Relaxed structures from a DFT study of F on O's site in amorphous In-Ga oxide (In:Ga = 1:2)

They can include metastable forms and reference structures, such as a clean host or a free molecule. Learned potentials proposed many of the starting structures, and made any amorphous part.

A periodic cell (FGa48In24O107, charge +1), relaxed in r2SCAN:
180
Lattice="13.0655 0 0 0 13.0655 0 0 0 13.0655" pbc="T T T"
O 11.907 0.219 0.031
O 4.287 7.665 0.11
O 7.358 8.918 0.234
Ga 1.856 10.036 0.424
O 7.444 4.106 0.497
O 12.242 8.068 0.509
Ga 7.545 2.269 0.581
O 3.831 2.632 0.691
O 9.347 1.997 0.903
O 1.248 0.738 0.983
O 11.708 5.254 1.046
O 2.857 5.676 1.113
Ga 0.602 5.178 1.226
O 6.613 6.57 1.328
O 11.316 10.947 1.346
In 3.357 0.486 1.387
O 7.872 12.139 1.368
O 1.909 8.544 1.509
Ga 12.769 12.246 1.477
O 11.798 2.46 1.778
Ga 3.207 3.973 1.769
Ga 3.327 7.383 1.81
O 1.306 11.238 1.813
O 1.386 3.673 1.906
Ga 7.526 5.157 2.017
Ga 9.514 11.288 2.023
Ga 7.26 8.475 2.063
O 5.629 9.462 2.052
O 6.605 1.75 2.158
Ga 12.815 8.019 2.288
O 4.971 12.394 2.329
Ga 10.383 1.506 2.411
O 8.9 9.647 2.491
O 0.599 6.416 2.613
Ga 6.736 12.982 2.612
Ga 10.917 5.653 2.72
In 0.592 1.984 2.75
O 9.203 5.102 2.767
O 11.076 7.491 2.946
O 10.056 12.8 2.918
O 12.716 0.051 3.091
Ga 4.83 10.677 3.127
O 2.631 1.06 3.291
O 4.239 6.943 3.26
O 4.143 3.648 3.358
Ga 1.572 10.424 3.448
Ga 5.859 2.877 3.473
O 7.933 7.517 3.483
O 6.852 4.387 3.582
O 0.122 9.274 3.562
Ga 9.609 8.367 3.816
O 11.836 4.721 4.006
O 3.271 10.164 3.978
O 10.095 2.07 4.176
O 7.614 12.703 4.176
In 0.56 5.776 4.601
O 12.785 2.081 4.736
In 8.3 5.613 4.706
O 5.487 1.675 4.848
O 1.663 4.055 4.789
O 5.555 11.021 4.776
Ga 13.062 0.164 4.907
In 9.589 0.211 4.955
Ga 3.952 7 5.013
O 10.244 9.725 4.96
O 0.901 11.394 4.955
In 3.446 0.788 5.146
Ga 11.172 3.356 5.069
Ga 3.443 4.05 5.064
In 12.155 10.271 5.111
O 2.122 7.115 5.271
O 9.694 7.057 5.304
Ga 7.172 11.469 5.527
O 9.551 4.246 5.798
O 4.427 5.35 5.9
O 11.637 12.436 5.871
O 4.908 8.229 5.976
O 7.527 9.618 5.961
O 1.431 0.614 6.056
O 7.012 6.333 6.184
In 4.241 10.181 6.157
O 3.262 2.633 6.33
O 12.601 6.502 6.256
O 8.965 11.847 6.305
Ga 6.503 1.592 6.403
O 8.398 1.534 6.524
In 0.958 2.749 6.451
Ga 6.66 8.095 6.527
O 3.703 12.347 6.619
Ga 10.768 6.761 6.696
O 6.797 3.543 6.849
O 12.044 3.524 6.785
O 12.97 9.444 6.828
In 9.326 9.835 6.931
O 6.593 12.686 6.883
In 1.405 7.933 7.007
In 1.67 11.679 7.015
Ga 8.656 3.332 7.07
Ga 5.911 5.167 7.135
O 2.534 9.768 7.34
O 1.443 4.682 7.551
O 10.408 8.244 7.777
Ga 11.641 12.358 7.825
O 5.334 1.432 7.855
Ga 12.805 5.345 7.907
Ga 4.019 2.609 8.044
Ga 5.079 12.507 7.995
O 10.956 5.618 8.129
O 5.132 10.61 8.089
In 8.503 13.002 8.064
O 10.817 10.727 8.232
O 10.556 0.671 8.273
O 3.067 7.265 8.308
O 7.028 8.3 8.325
Ga 11.93 9.146 8.304
O 0.276 12.091 8.426
O 0.387 1.954 8.46
In 11.491 2.592 8.644
O 4.226 4.323 8.567
Ga 2.712 5.487 8.633
O 0.219 7.146 8.63
O 9.498 3.266 8.722
F 2.957 1.2 8.795
O 6.44 5.685 8.839
O 8.234 11.107 8.958
In 3.213 9.067 9.475
O 7.713 1.11 9.614
Ga 7.576 7.079 9.61
In 6.542 10.002 9.573
O 12.419 4.331 9.702
Ga 1.408 1.446 9.817
O 12.684 9.376 9.942
O 5.234 12.723 9.86
Ga 10.831 5.583 9.999
O 2.475 10.966 10.047
O 9.081 6.166 10.088
Ga 8.803 2.454 10.241
O 2.014 5.326 10.3
In 9.759 10.627 10.319
In 5.714 4.496 10.362
Ga 0.313 7.688 10.406
O 8.175 8.846 10.547
In 0.407 11.293 10.461
Ga 6.155 1.09 10.597
O 11.42 11.939 10.582
O 4.969 2.504 10.658
O 4.882 9.383 10.704
O 0.96 0.212 11.043
O 2.127 2.719 10.981
O 7.585 3.589 10.958
O 11.856 6.834 11.031
Ga 0.721 4.163 11.076
O 1.972 8.069 11.094
O 10.284 1.827 11.18
In 4.01 11.719 11.272
O 6.797 6.478 11.391
Ga 10.632 0.069 11.725
O 10.478 4.675 11.756
O 9.088 12.122 11.814
Ga 3.657 2.253 11.954
O 4.544 5.164 11.973
In 8.465 5.25 11.958
In 2.731 6.322 12.037
O 10.289 9.498 12.01
O 6.133 11.293 11.985
O 12.856 2.816 12.067
Ga 8.758 8.439 12.255
O 3.736 0.436 12.362
O 6.912 1.033 12.373
Ga 0.385 1.158 12.52
O 0.794 5.439 12.492
O 0.34 10.486 12.491
Ga 7.477 12.303 12.642
Ga 11.293 6.552 12.783
Ga 5.647 6.403 12.851
In 5.348 9.55 12.924
In 11.001 3.094 12.992
O 9.462 6.895 12.982
Ga 11.761 9.777 13.024
O 3.502 10.656 13.048

A periodic cell (FGa48In24O107, charge +1), relaxed in HSE06:
180
Lattice="13.0655 0 0 0 13.0655 0 0 0 13.0655" pbc="T T T"
O 11.926 0.196 0.023
O 4.298 7.678 0.11
O 7.349 8.904 0.228
Ga 1.841 10.028 0.409
O 7.476 4.102 0.495
O 12.224 8.073 0.514
Ga 7.554 2.269 0.593
O 3.82 2.639 0.694
O 9.349 1.997 0.923
O 1.273 0.769 0.975
O 11.705 5.27 1.05
O 2.886 5.676 1.109
Ga 0.581 5.166 1.241
O 6.612 6.563 1.326
O 11.291 10.946 1.327
In 3.369 0.511 1.397
O 7.871 12.153 1.381
O 1.899 8.538 1.493
Ga 12.738 12.229 1.477
O 11.799 2.448 1.758
Ga 3.206 3.978 1.776
Ga 3.326 7.387 1.798
O 1.274 11.231 1.789
O 1.389 3.688 1.942
Ga 7.533 5.158 2.009
Ga 9.503 11.294 2.026
Ga 7.262 8.486 2.063
O 5.646 9.489 2.055
O 6.605 1.757 2.166
Ga 12.832 8.02 2.279
O 4.972 12.406 2.347
Ga 10.39 1.504 2.417
O 8.899 9.652 2.487
O 0.601 6.415 2.619
Ga 6.734 12.991 2.622
In 0.594 1.972 2.723
Ga 10.92 5.663 2.724
O 9.204 5.133 2.772
O 11.09 7.497 2.945
O 10.056 12.799 2.924
O 12.722 0.047 3.077
Ga 4.837 10.687 3.138
O 2.642 1.058 3.294
O 4.211 6.985 3.271
O 4.147 3.663 3.364
Ga 1.572 10.446 3.432
Ga 5.862 2.888 3.48
O 7.941 7.53 3.48
O 0.133 9.284 3.546
O 6.868 4.387 3.573
Ga 9.619 8.366 3.799
O 11.838 4.729 4.004
O 3.265 10.201 3.965
O 10.116 2.054 4.184
O 7.609 12.696 4.184
In 0.562 5.787 4.606
O 12.81 2.083 4.707
In 8.307 5.627 4.702
O 1.667 4.087 4.822
O 5.559 10.998 4.793
Ga 13.057 0.173 4.896
O 5.49 1.688 4.854
O 10.272 9.731 4.931
O 0.896 11.399 4.949
In 9.576 0.207 4.951
Ga 3.949 7.011 5.024
In 3.443 0.799 5.146
Ga 11.172 3.361 5.056
Ga 3.446 4.063 5.067
In 12.181 10.258 5.102
O 2.123 7.112 5.307
O 9.707 7.059 5.3
Ga 7.164 11.475 5.546
O 9.542 4.243 5.785
O 4.438 5.356 5.901
O 11.639 12.437 5.861
O 1.427 0.616 6.047
O 4.908 8.24 5.982
O 7.537 9.625 5.998
O 7.019 6.342 6.178
In 4.242 10.188 6.176
O 3.258 2.636 6.315
O 12.603 6.482 6.259
O 8.964 11.852 6.309
Ga 6.505 1.599 6.406
In 0.953 2.752 6.436
O 8.398 1.533 6.524
Ga 6.658 8.1 6.532
O 3.702 12.365 6.617
Ga 10.781 6.758 6.693
O 6.806 3.546 6.849
O 12.036 3.495 6.763
O 12.963 9.416 6.814
In 9.368 9.837 6.873
O 6.599 12.704 6.889
In 1.423 7.95 7.029
In 1.674 11.695 6.997
Ga 8.662 3.327 7.062
Ga 5.93 5.172 7.128
O 2.533 9.79 7.339
O 1.439 4.662 7.577
O 10.421 8.254 7.749
O 5.327 1.446 7.848
Ga 11.639 12.354 7.807
Ga 12.817 5.356 7.917
Ga 4.011 2.621 8.022
Ga 5.083 12.525 7.999
O 10.971 5.62 8.131
O 5.156 10.638 8.069
In 8.506 13.004 8.069
O 10.801 10.73 8.219
O 10.56 0.662 8.277
O 3.058 7.273 8.346
O 6.989 8.268 8.337
Ga 11.923 9.171 8.293
O 0.379 1.944 8.45
O 0.269 12.054 8.404
In 11.494 2.59 8.609
O 4.209 4.319 8.579
O 0.25 7.124 8.63
O 9.506 3.245 8.714
Ga 2.7 5.486 8.652
F 2.948 1.233 8.796
O 6.438 5.664 8.842
O 8.213 11.141 9.001
In 3.197 9.049 9.534
In 6.541 9.98 9.533
O 7.707 1.113 9.611
Ga 7.573 7.061 9.615
O 12.411 4.313 9.703
Ga 1.395 1.454 9.814
O 12.704 9.362 9.915
O 5.212 12.743 9.868
Ga 10.835 5.566 10.003
O 9.088 6.158 10.079
O 2.47 10.941 10.087
Ga 8.802 2.449 10.237
O 2.011 5.3 10.317
In 9.729 10.633 10.329
In 5.71 4.485 10.36
Ga 0.31 7.675 10.398
O 8.167 8.846 10.534
In 0.4 11.285 10.452
Ga 6.156 1.092 10.604
O 11.407 11.912 10.587
O 4.977 2.507 10.694
O 4.893 9.413 10.694
O 7.588 3.597 10.938
O 0.941 0.207 11.022
O 2.11 2.695 11.005
O 11.871 6.807 11.04
Ga 0.706 4.149 11.086
O 1.966 8.03 11.104
O 10.252 1.801 11.206
In 4.015 11.719 11.283
O 6.82 6.485 11.394
Ga 10.632 0.048 11.73
O 10.469 4.652 11.76
O 9.089 12.106 11.846
O 4.561 5.199 11.95
In 8.469 5.241 11.945
Ga 3.65 2.237 11.961
In 2.728 6.292 12.046
O 10.279 9.483 11.992
O 6.105 11.321 12.039
O 12.839 2.791 12.056
Ga 8.742 8.43 12.238
O 3.733 0.428 12.381
O 6.929 1.041 12.375
Ga 0.397 1.144 12.514
O 0.811 5.401 12.514
O 0.326 10.457 12.469
Ga 7.474 12.311 12.655
Ga 5.657 6.428 12.842
Ga 11.286 6.559 12.788
In 5.346 9.565 12.937
In 10.99 3.063 12.975
O 9.459 6.89 12.955
Ga 11.743 9.774 13.012
O 3.487 10.634 13.033

A periodic cell (FGa48In24O107, charge -1), relaxed in r2SCAN:
180
Lattice="13.0655 0 0 0 13.0655 0 0 0 13.0655" pbc="T T T"
O 3.538 10.674 0.035
O 4.288 7.671 0.114
O 7.378 8.925 0.237
Ga 1.865 10.069 0.391
O 7.479 4.11 0.525
O 12.22 8.119 0.508
Ga 7.547 2.271 0.61
O 3.919 2.621 0.788
O 1.258 0.783 0.866
O 9.346 1.969 0.918
O 11.726 5.298 1.046
O 2.863 5.667 1.102
Ga 0.619 5.204 1.195
O 11.327 11.077 1.277
Ga 12.856 12.381 1.328
In 3.326 0.436 1.404
O 6.624 6.581 1.357
O 1.863 8.543 1.44
O 7.874 12.154 1.397
O 11.759 2.507 1.805
Ga 3.214 3.969 1.798
Ga 3.292 7.395 1.782
O 1.37 11.319 1.769
O 1.385 3.68 1.852
Ga 7.54 5.167 2.04
O 5.655 9.479 2.036
Ga 9.549 11.324 2.018
Ga 7.286 8.505 2.064
O 6.626 1.768 2.199
Ga 12.865 8.044 2.257
O 8.961 9.655 2.448
O 4.963 12.408 2.379
Ga 10.375 1.522 2.453
O 0.623 6.429 2.604
Ga 6.73 12.993 2.64
In 0.572 2.019 2.718
Ga 10.93 5.669 2.721
O 9.206 5.157 2.807
O 12.735 0.083 3.017
O 11.121 7.503 2.973
O 10.033 12.824 2.964
Ga 4.831 10.666 3.12
O 4.199 7.005 3.247
O 2.584 1.095 3.254
O 4.141 3.678 3.389
Ga 1.559 10.519 3.421
Ga 5.857 2.902 3.508
O 7.944 7.564 3.503
O 0.116 9.35 3.491
O 6.86 4.41 3.604
Ga 9.636 8.378 3.8
O 3.249 10.162 3.926
O 11.822 4.734 4.018
O 10.058 2.093 4.209
O 7.567 12.704 4.217
In 0.544 5.794 4.606
O 12.752 2.095 4.717
O 1.628 4.068 4.749
In 8.276 5.656 4.758
O 5.601 10.879 4.755
Ga 13.032 0.18 4.861
O 5.484 1.709 4.874
O 10.239 9.763 4.924
O 0.875 11.429 4.938
In 9.517 0.236 4.99
Ga 3.919 7.006 5.005
In 3.432 0.862 5.104
Ga 11.161 3.371 5.092
Ga 3.402 4.058 5.096
In 12.163 10.29 5.087
O 2.09 7.146 5.275
O 9.681 7.103 5.345
Ga 7.099 11.498 5.596
O 9.523 4.258 5.814
O 11.582 12.459 5.817
O 4.402 5.374 5.871
O 1.404 0.633 6.013
O 4.866 8.223 5.993
O 7.478 9.614 6.054
In 4.19 10.172 6.135
O 6.958 6.313 6.248
O 3.211 2.645 6.31
O 12.584 6.48 6.271
O 8.897 11.848 6.332
O 3.742 12.29 6.349
O 8.316 1.534 6.542
Ga 6.374 1.635 6.521
In 0.946 2.74 6.465
Ga 6.604 8.08 6.592
Ga 10.777 6.794 6.73
O 12.032 3.524 6.809
O 12.868 9.327 6.764
O 6.775 3.535 6.93
In 9.326 9.815 6.87
In 1.384 7.935 7.037
In 1.739 11.803 7.04
O 6.491 12.709 6.951
Ga 8.639 3.321 7.082
Ga 5.816 5.126 7.217
O 2.468 9.794 7.345
O 1.453 4.698 7.521
O 10.39 8.265 7.813
Ga 11.585 12.368 7.771
O 5.082 1.439 7.866
Ga 12.8 5.319 7.914
Ga 4.867 12.56 8.02
O 10.951 5.637 8.148
O 4.99 10.645 8.124
In 8.428 13.022 8.08
O 10.509 0.673 8.246
O 10.721 10.754 8.211
Ga 3.662 2.548 8.256
O 3.085 7.256 8.312
Ga 11.893 9.25 8.299
O 0.167 11.878 8.315
O 0.408 1.869 8.445
O 6.908 8.321 8.394
O 4.304 4.351 8.459
Ga 2.742 5.466 8.608
In 11.538 2.539 8.695
O 9.531 3.269 8.715
O 0.282 7.069 8.661
F 2.854 12.85 8.666
O 6.47 5.702 8.888
O 8.166 11.192 9.047
Ga 1.855 1.492 9.545
In 3.227 9.049 9.474
O 7.654 1.196 9.588
In 6.486 10.084 9.573
O 12.44 4.335 9.69
Ga 7.555 7.12 9.652
O 12.693 9.389 9.917
O 5.282 12.692 9.904
Ga 10.823 5.581 10.009
O 9.085 6.217 10.111
Ga 8.79 2.495 10.224
In 5.696 4.476 10.336
O 2.164 5.12 10.303
In 9.716 10.649 10.332
O 2.426 10.779 10.291
Ga 0.291 7.705 10.396
In 0.413 11.369 10.417
O 8.181 8.896 10.545
O 11.409 11.932 10.549
Ga 6.142 1.082 10.63
O 4.98 2.513 10.746
O 4.894 9.373 10.728
O 1.073 0.289 10.789
O 7.584 3.628 10.966
O 11.842 6.845 11.036
O 10.264 1.832 11.14
Ga 0.732 4.134 11.08
O 1.973 7.978 11.07
O 2.05 2.589 11.325
In 3.992 11.726 11.282
O 6.838 6.566 11.448
Ga 10.679 0.089 11.699
O 10.46 4.664 11.757
O 9.123 12.151 11.857
O 12.786 2.872 12.037
O 4.601 5.172 11.989
In 8.465 5.273 11.967
In 2.758 6.269 12.004
O 10.294 9.508 12.006
O 6.161 11.297 12.01
Ga 3.706 2.255 12.062
Ga 8.763 8.443 12.241
Ga 0.613 1.286 12.275
O 3.809 0.422 12.415
O 6.934 1.042 12.393
O 0.803 5.468 12.456
O 0.337 10.545 12.486
Ga 7.499 12.312 12.664
Ga 11.296 6.588 12.79
O 12.032 0.324 12.946
Ga 5.667 6.431 12.872
In 5.366 9.554 12.919
In 10.982 3.043 12.975
O 9.469 6.912 13.001
Ga 11.758 9.839 13.019

A periodic cell (FGa48In24O107, charge -1), relaxed in HSE06:
180
Lattice="13.0655 0 0 0 13.0655 0 0 0 13.0655" pbc="T T T"
O 3.521 10.648 0.019
O 4.303 7.688 0.115
O 7.374 8.922 0.237
Ga 1.849 10.058 0.383
O 7.503 4.111 0.52
O 12.212 8.138 0.517
Ga 7.552 2.274 0.62
O 3.891 2.623 0.777
O 1.261 0.784 0.864
O 9.344 1.975 0.937
O 11.716 5.321 1.041
O 2.901 5.664 1.097
Ga 0.591 5.186 1.206
O 11.312 11.085 1.263
Ga 12.845 12.377 1.329
In 3.334 0.464 1.411
O 6.624 6.578 1.355
O 1.857 8.53 1.429
O 7.875 12.172 1.41
O 11.759 2.495 1.784
Ga 3.21 3.971 1.802
Ga 3.299 7.395 1.77
O 1.335 11.299 1.756
O 1.385 3.691 1.888
Ga 7.545 5.171 2.031
O 5.674 9.508 2.045
Ga 9.545 11.335 2.019
Ga 7.293 8.524 2.068
O 6.619 1.777 2.203
Ga 12.888 8.045 2.253
O 4.963 12.421 2.391
Ga 10.378 1.527 2.458
O 8.963 9.669 2.453
O 0.62 6.421 2.606
Ga 6.728 13.005 2.648
In 0.569 2.007 2.698
Ga 10.93 5.681 2.721
O 9.203 5.186 2.81
O 12.74 0.082 3.011
O 11.13 7.51 2.966
O 10.032 12.829 2.971
Ga 4.838 10.681 3.134
O 2.591 1.094 3.256
O 4.174 7.046 3.26
O 4.142 3.688 3.391
Ga 1.559 10.53 3.416
Ga 5.858 2.914 3.515
O 7.953 7.58 3.501
O 0.135 9.341 3.496
O 6.873 4.412 3.595
Ga 9.648 8.377 3.789
O 3.249 10.197 3.918
O 11.823 4.742 4.01
O 10.077 2.082 4.217
O 7.563 12.707 4.223
In 0.545 5.803 4.611
O 12.773 2.098 4.696
O 1.632 4.097 4.78
In 8.281 5.666 4.755
O 5.606 10.87 4.772
Ga 13.027 0.185 4.857
O 5.481 1.726 4.88
O 10.268 9.759 4.909
O 0.866 11.431 4.932
In 9.508 0.236 4.987
Ga 3.916 7.016 5.016
In 3.426 0.867 5.105
Ga 11.163 3.379 5.08
Ga 3.404 4.064 5.101
In 12.188 10.271 5.087
O 2.091 7.139 5.309
O 9.694 7.096 5.339
Ga 7.094 11.508 5.611
O 9.514 4.254 5.804
O 11.583 12.461 5.812
O 4.41 5.378 5.87
O 1.4 0.629 6.006
O 4.867 8.233 6
O 7.486 9.623 6.086
O 6.961 6.317 6.244
In 4.197 10.182 6.151
O 3.204 2.643 6.298
O 12.583 6.463 6.272
O 8.896 11.855 6.334
O 3.739 12.303 6.346
O 8.317 1.536 6.545
Ga 6.375 1.643 6.522
In 0.945 2.741 6.452
Ga 6.605 8.083 6.59
Ga 10.786 6.789 6.729
O 12.03 3.511 6.786
O 12.873 9.311 6.764
In 9.355 9.819 6.826
O 6.781 3.538 6.936
In 1.74 11.809 7.035
O 6.499 12.731 6.954
Ga 8.642 3.319 7.078
In 1.405 7.953 7.056
Ga 5.824 5.128 7.216
O 2.476 9.809 7.341
O 1.452 4.68 7.544
O 10.401 8.275 7.784
Ga 11.581 12.362 7.757
O 5.077 1.448 7.861
Ga 12.812 5.325 7.92
Ga 4.873 12.576 8.024
O 5.026 10.674 8.098
In 8.432 13.027 8.084
Ga 3.651 2.549 8.246
O 10.968 5.641 8.156
O 10.707 10.754 8.202
O 10.515 0.665 8.253
O 3.08 7.263 8.349
Ga 11.887 9.268 8.291
O 0.159 11.856 8.301
O 0.396 1.863 8.421
O 6.898 8.296 8.396
O 4.294 4.351 8.46
Ga 2.732 5.466 8.625
In 11.54 2.542 8.652
O 9.538 3.251 8.709
O 0.313 7.052 8.659
F 2.845 12.846 8.66
O 6.461 5.691 8.897
O 8.147 11.232 9.09
Ga 1.833 1.486 9.533
In 3.21 9.022 9.539
In 6.49 10.062 9.527
O 7.654 1.2 9.588
O 12.438 4.315 9.688
Ga 7.556 7.103 9.652
O 12.707 9.371 9.897
O 5.261 12.71 9.916
Ga 10.826 5.556 10.018
O 9.094 6.214 10.1
Ga 8.791 2.495 10.225
In 5.684 4.454 10.324
O 2.159 5.106 10.317
In 9.689 10.647 10.346
O 2.426 10.771 10.301
Ga 0.288 7.689 10.388
In 0.41 11.358 10.407
O 8.181 8.908 10.53
Ga 6.147 1.083 10.634
O 11.397 11.896 10.56
O 4.905 9.413 10.716
O 1.049 0.281 10.773
O 4.979 2.508 10.767
O 7.577 3.637 10.942
Ga 0.723 4.118 11.084
O 11.862 6.808 11.051
O 1.966 7.942 11.083
O 10.23 1.799 11.169
O 2.038 2.567 11.313
In 4 11.715 11.29
O 6.881 6.606 11.462
Ga 10.676 0.063 11.701
O 10.43 4.611 11.732
In 8.466 5.265 11.949
O 9.123 12.13 11.888
O 12.782 2.853 12.04
O 4.628 5.219 11.952
In 2.758 6.24 12.014
O 10.286 9.488 11.997
Ga 3.687 2.228 12.055
O 6.131 11.327 12.068
Ga 8.741 8.43 12.224
Ga 0.608 1.268 12.27
O 3.789 0.407 12.429
O 6.947 1.052 12.394
O 0.826 5.428 12.477
O 0.328 10.521 12.466
Ga 7.496 12.321 12.678
Ga 11.296 6.627 12.804
O 12.039 0.302 12.936
Ga 5.684 6.462 12.86
In 5.367 9.572 12.937
In 10.97 3.01 12.953
O 9.47 6.904 12.971
Ga 11.742 9.849 13.008
